Relaxed structures: Fm-3m Co2MnGa(100) on P63/mmc Pt2Si3(10-10)

3 cells of Co2MnGa(100) on 1 of Pt2Si3(10-10), with [011] along [1-210]; the film is strained by +0.0% and −2.5% in the plane and +1.4% along its normal. The learned potential PET-MAD placed the film on the substrate, for up to three pairs of terminations. DFT then relaxed up to 6 Å on each side of the interface, with the rest of the substrate held and the rest of the film rigid, and the same atoms of each slab alone.

The interface (30 Co, 15 Ga, 15 Mn, 16 Pt and 24 Si atoms), relaxed in r2SCAN+rVV10:
100
Lattice="3.9026 0 0 0 12.003 0 0 0 40.32" pbc="T T F"
Si 3.901 9.014 6.746
Si 1.949 0.762 7.49
Si 1.952 5.258 7.487
Pt 1.949 7.651 7.464
Pt 1.948 10.373 7.456
Pt 3.902 1.645 8.569
Pt 3.902 4.373 8.566
Si 3.901 6.775 8.559
Si 3.901 11.246 8.556
Si 1.952 3.011 9.588
Si 1.954 9.002 9.711
Si 3.902 0.783 10.795
Si 0 5.221 10.794
Pt 0.001 7.649 10.803
Pt 3.902 10.358 10.793
Pt 1.951 1.644 11.908
Pt 1.951 4.357 11.908
Si 1.951 6.779 11.908
Si 1.951 11.226 11.908
Si 0 3.001 13.035
Si 0 9.002 13.035
Si 1.884 5.294 14.122
Pt 1.996 10.377 14.126
Si 2.012 0.797 14.178
Pt 1.908 7.685 14.237
Pt 3.823 4.393 15.115
Si 0.043 11.253 15.261
Pt 0.075 1.666 15.361
Si 3.86 6.837 15.366
Si 2.014 2.684 16.489
Si 1.948 8.976 16.517
Si 3.897 5.221 17.375
Pt 0.007 10.3 17.434
Si 0.03 0.696 17.614
Pt 3.885 7.604 17.671
Pt 1.943 4.293 18.363
Si 1.937 6.627 18.734
Si 1.961 10.966 18.693
Pt 1.985 1.498 18.753
Si 0.007 3.327 19.606
Co 0.016 5.707 20.218
Co 0.015 9.85 20.236
Co 1.993 7.679 20.641
Co 0.028 1.378 20.714
Co 1.975 11.709 20.744
Co 1.964 3.453 20.783
Ga 1.974 5.616 22.036
Mn 0.033 7.623 22.057
Ga 1.975 9.644 22.107
Mn 0.018 3.584 22.193
Ga 1.975 1.588 22.295
Mn 0.024 11.544 22.296
Co 1.979 7.599 23.518
Co 1.972 3.637 23.594
Co 0.024 5.622 23.56
Co 0.025 9.544 23.618
Co 1.976 11.546 23.649
Co 0.023 1.585 23.659
Ga 0.023 3.616 25.047
Mn 1.976 5.615 25.019
Ga 0.026 7.578 25.036
Mn 1.976 9.559 25.048
Mn 1.975 1.602 25.074
Ga 0.024 11.577 25.079
Co 0.024 1.592 26.488
Co 1.976 3.592 26.488
Co 0.024 5.593 26.488
Co 1.976 7.593 26.488
Co 0.024 9.594 26.488
Co 1.976 11.594 26.488
Ga 1.976 1.592 27.923
Mn 0.024 3.592 27.923
Ga 1.976 5.593 27.923
Mn 0.024 7.593 27.923
Ga 1.976 9.594 27.923
Mn 0.024 11.594 27.923
Co 0.024 1.592 29.357
Co 1.976 3.592 29.357
Co 0.024 5.593 29.357
Co 1.976 7.593 29.357
Co 0.024 9.594 29.357
Co 1.976 11.594 29.357
Mn 1.976 1.592 30.792
Ga 0.024 3.592 30.792
Mn 1.976 5.593 30.792
Ga 0.024 7.593 30.792
Mn 1.976 9.594 30.792
Ga 0.024 11.594 30.792
Co 0.024 1.592 32.227
Co 1.976 3.592 32.227
Co 0.024 5.593 32.227
Co 1.976 7.593 32.227
Co 0.024 9.594 32.227
Co 1.976 11.594 32.227
Ga 1.976 1.592 33.661
Mn 0.024 3.592 33.661
Ga 1.976 5.593 33.661
Mn 0.024 7.593 33.661
Ga 1.976 9.594 33.661
Mn 0.024 11.594 33.661

The slab of P63/mmc Pt2Si3(10-10) alone (16 Pt and 24 Si atoms), relaxed in r2SCAN+rVV10:
40
Lattice="3.9026 0 0 0 12.003 0 0 0 25.6" pbc="T T F"
Si 3.901 9.014 6.516
Pt 1.949 7.651 7.235
Pt 1.948 10.373 7.227
Si 1.949 0.762 7.26
Si 1.952 5.258 7.258
Pt 3.902 1.645 8.34
Pt 3.902 4.373 8.336
Si 3.901 6.775 8.329
Si 3.901 11.246 8.326
Si 1.952 3.011 9.359
Si 1.954 9.002 9.482
Si 3.902 0.783 10.566
Si 0 5.221 10.565
Pt 0.001 7.649 10.573
Pt 3.902 10.358 10.564
Pt 1.951 1.644 11.678
Pt 1.951 4.357 11.678
Si 1.951 6.779 11.678
Si 1.951 11.226 11.678
Si 0 3.001 12.805
Si 0 9.002 12.805
Si 1.952 0.762 13.923
Si 1.948 5.24 13.923
Pt 1.95 7.653 13.945
Pt 1.952 10.351 13.942
Pt 0.002 1.65 15.028
Pt 3.899 4.35 15.027
Si 3.901 6.77 15.042
Si 0.001 11.233 15.04
Si 1.95 2.998 16.137
Si 1.949 9.003 16.287
Pt 3.901 10.349 17.248
Si 3.901 0.739 17.272
Si 3.899 5.26 17.272
Pt 3.9 7.653 17.25
Pt 1.949 1.653 18.309
Pt 1.948 4.347 18.309
Si 1.948 6.734 18.37
Si 1.95 11.268 18.371
Si 3.9 3.001 19.113

The strained slab of Fm-3m Co2MnGa(100) alone (30 Co, 15 Ga and 15 Mn atoms), relaxed in r2SCAN+rVV10:
60
Lattice="3.9026 0 0 0 12.003 0 0 0 25.92" pbc="T T F"
Co 0.031 1.65 6.346
Co 1.982 3.651 6.338
Co 0.031 5.651 6.346
Co 1.982 7.652 6.338
Co 0.031 9.652 6.346
Co 1.982 11.653 6.338
Ga 1.982 1.65 7.913
Mn 0.031 3.651 7.939
Ga 1.982 5.651 7.913
Mn 0.031 7.652 7.939
Ga 1.982 9.652 7.913
Mn 0.031 11.653 7.939
Co 0.031 1.65 9.376
Co 1.982 3.651 9.37
Co 0.031 5.651 9.376
Co 1.982 7.652 9.37
Co 0.031 9.652 9.376
Co 1.982 11.653 9.37
Mn 1.982 1.65 10.798
Ga 0.031 3.651 10.812
Mn 1.982 5.651 10.798
Ga 0.031 7.652 10.812
Mn 1.982 9.652 10.798
Ga 0.031 11.653 10.812
Co 0.031 1.65 12.243
Co 1.982 3.651 12.243
Co 0.031 5.651 12.243
Co 1.982 7.652 12.243
Co 0.031 9.652 12.243
Co 1.982 11.653 12.243
Ga 1.982 1.65 13.677
Mn 0.031 3.651 13.677
Ga 1.982 5.651 13.677
Mn 0.031 7.652 13.677
Ga 1.982 9.652 13.677
Mn 0.031 11.653 13.677
Co 0.031 1.65 15.112
Co 1.982 3.651 15.112
Co 0.031 5.651 15.112
Co 1.982 7.652 15.112
Co 0.031 9.652 15.112
Co 1.982 11.653 15.112
Mn 1.982 1.65 16.546
Ga 0.031 3.651 16.546
Mn 1.982 5.651 16.546
Ga 0.031 7.652 16.546
Mn 1.982 9.652 16.546
Ga 0.031 11.653 16.546
Co 0.031 1.65 17.981
Co 1.982 3.651 17.981
Co 0.031 5.651 17.981
Co 1.982 7.652 17.981
Co 0.031 9.652 17.981
Co 1.982 11.653 17.981
Ga 1.982 1.65 19.416
Mn 0.031 3.651 19.416
Ga 1.982 5.651 19.416
Mn 0.031 7.652 19.416
Ga 1.982 9.652 19.416
Mn 0.031 11.653 19.416

The interface (30 Co, 15 Ga, 15 Mn, 16 Pt and 24 Si atoms), relaxed in r2SCAN+rVV10:
100
Lattice="3.9026 0 0 0 12.003 0 0 0 40.32" pbc="T T F"
Si 3.901 9.014 6.59
Si 1.949 0.762 7.334
Si 1.952 5.258 7.332
Pt 1.949 7.651 7.308
Pt 1.948 10.373 7.3
Pt 3.902 1.645 8.414
Pt 3.902 4.373 8.41
Si 3.901 6.775 8.403
Si 3.901 11.246 8.4
Si 1.952 3.011 9.432
Si 1.954 9.002 9.556
Si 3.902 0.783 10.639
Si 0 5.221 10.639
Pt 0.001 7.649 10.647
Pt 3.902 10.358 10.637
Pt 1.951 1.644 11.752
Pt 1.951 4.357 11.752
Si 1.951 6.779 11.752
Si 1.951 11.226 11.752
Si 0 3.001 12.879
Si 0 9.002 12.879
Si 1.947 0.701 13.949
Pt 1.959 7.608 14
Pt 1.946 10.307 14.041
Si 1.954 5.184 14.053
Pt 3.898 1.623 14.949
Si 0.006 6.727 15.13
Si 3.898 11.216 15.117
Pt 0.003 4.335 15.281
Si 1.952 2.964 16.114
Si 1.949 9.111 16.381
Si 3.901 0.86 17.273
Pt 3.902 7.735 17.267
Pt 3.9 10.466 17.367
Si 3.901 5.301 17.547
Pt 1.949 1.872 18.274
Si 1.95 7.008 18.493
Si 1.949 11.389 18.495
Pt 1.948 4.625 18.974
Si 3.9 2.844 19.412
Mn 1.949 2.64 20.938
Mn 1.949 6.823 20.895
Ga 3.9 8.726 20.944
Mn 1.949 10.745 20.887
Ga 3.9 4.889 20.951
Ga 3.9 0.66 21.074
Co 3.9 2.749 22.319
Co 1.949 4.742 22.332
Co 1.949 0.722 22.435
Co 3.9 6.771 22.379
Co 1.949 8.75 22.356
Co 3.9 10.709 22.383
Ga 1.949 2.752 23.826
Mn 3.9 4.743 23.813
Ga 1.949 6.742 23.828
Mn 3.9 8.74 23.84
Ga 1.949 10.726 23.844
Mn 3.9 0.742 23.855
Co 1.949 0.742 25.268
Co 3.9 2.746 25.268
Co 1.949 4.741 25.262
Co 3.9 6.738 25.27
Co 1.949 8.738 25.269
Co 3.9 10.746 25.276
Ga 3.9 0.74 26.709
Mn 1.949 2.74 26.709
Ga 3.9 4.741 26.709
Mn 1.949 6.741 26.709
Ga 3.9 8.742 26.709
Mn 1.949 10.742 26.709
Co 1.949 0.74 28.143
Co 3.9 2.74 28.143
Co 1.949 4.741 28.143
Co 3.9 6.741 28.143
Co 1.949 8.742 28.143
Co 3.9 10.742 28.143
Mn 3.9 0.74 29.578
Ga 1.949 2.74 29.578
Mn 3.9 4.741 29.578
Ga 1.949 6.741 29.578
Mn 3.9 8.742 29.578
Ga 1.949 10.742 29.578
Co 1.949 0.74 31.012
Co 3.9 2.74 31.012
Co 1.949 4.741 31.012
Co 3.9 6.741 31.012
Co 1.949 8.742 31.012
Co 3.9 10.742 31.012
Ga 3.9 0.74 32.447
Mn 1.949 2.74 32.447
Ga 3.9 4.741 32.447
Mn 1.949 6.741 32.447
Ga 3.9 8.742 32.447
Mn 1.949 10.742 32.447
Co 1.949 0.74 33.882
Co 3.9 2.74 33.882
Co 1.949 4.741 33.882
Co 3.9 6.741 33.882
Co 1.949 8.742 33.882
Co 3.9 10.742 33.882

The strained slab of Fm-3m Co2MnGa(100) alone (30 Co, 15 Ga and 15 Mn atoms), relaxed in r2SCAN+rVV10:
60
Lattice="3.9026 0 0 0 12.003 0 0 0 25.92" pbc="T T F"
Mn 1.947 2.749 6.45
Mn 1.947 6.75 6.45
Mn 1.947 10.751 6.45
Ga 3.898 0.749 6.561
Ga 3.898 4.749 6.561
Ga 3.898 8.75 6.561
Co 1.947 0.748 7.901
Co 3.898 2.749 7.896
Co 1.947 4.749 7.901
Co 3.898 6.75 7.896
Co 1.947 8.75 7.901
Co 3.898 10.751 7.896
Mn 3.898 0.749 9.374
Ga 1.946 2.749 9.367
Mn 3.898 4.749 9.374
Ga 1.946 6.75 9.367
Mn 3.898 8.75 9.374
Ga 1.946 10.751 9.367
Co 1.947 0.748 10.803
Co 3.898 2.749 10.807
Co 1.947 4.749 10.803
Co 3.898 6.75 10.807
Co 1.947 8.75 10.803
Co 3.898 10.751 10.807
Ga 3.898 0.748 12.243
Mn 1.947 2.749 12.243
Ga 3.898 4.749 12.243
Mn 1.947 6.75 12.243
Ga 3.898 8.75 12.243
Mn 1.947 10.751 12.243
Co 1.947 0.748 13.677
Co 3.898 2.749 13.677
Co 1.947 4.749 13.677
Co 3.898 6.75 13.677
Co 1.947 8.75 13.677
Co 3.898 10.751 13.677
Mn 3.898 0.748 15.112
Ga 1.947 2.749 15.112
Mn 3.898 4.749 15.112
Ga 1.947 6.75 15.112
Mn 3.898 8.75 15.112
Ga 1.947 10.751 15.112
Co 1.947 0.748 16.546
Co 3.898 2.749 16.546
Co 1.947 4.749 16.546
Co 3.898 6.75 16.546
Co 1.947 8.75 16.546
Co 3.898 10.751 16.546
Ga 3.898 0.748 17.981
Mn 1.947 2.749 17.981
Ga 3.898 4.749 17.981
Mn 1.947 6.75 17.981
Ga 3.898 8.75 17.981
Mn 1.947 10.751 17.981
Co 1.947 0.748 19.416
Co 3.898 2.749 19.416
Co 1.947 4.749 19.416
Co 3.898 6.75 19.416
Co 1.947 8.75 19.416
Co 3.898 10.751 19.416
